Relaxed crystal structures

LiMgGe (Pmmn), relaxed in PBEsol:
{"group": "Pmmn", "origin": 2, "cell": {"a": 3.222, "b": 4.277, "c": 7.493}, "sites": [["Li", "2b", 0.25, 0.75, 0.031], ["Mg", "2a", 0.25, 0.25, 0.6219], ["Ge", "2a", 0.25, 0.25, 0.2524]]}

ScAlGe (Cmcm), relaxed in PBEsol:
{"group": "Cmcm", "cell": {"a": 3.92, "b": 9.795, "c": 5.488}, "sites": [["Sc", "4c", 0, 0.3125, 0.25], ["Al", "4a", 0, 0, 0], ["Ge", "4c", 0, 0.6161, 0.25]]}

LiAlGe (P4/nmm), relaxed in PBEsol:
{"group": "P4/nmm", "origin": 2, "cell": {"a": 4.011, "c": 6.691}, "sites": [["Al", "2a", 0.75, 0.25, 0], ["Li", "2c", 0.25, 0.25, 0.6424], ["Ge", "2c", 0.25, 0.25, 0.2453]]}

LiTlGe (F-43m), relaxed in r2SCAN:
{"group": "F-43m", "cell": {"a": 6.458}, "sites": [["Li", "4b", 0.5, 0.5, 0.5], ["Tl", "4a", 0, 0, 0], ["Ge", "4c", 0.25, 0.25, 0.25]]}
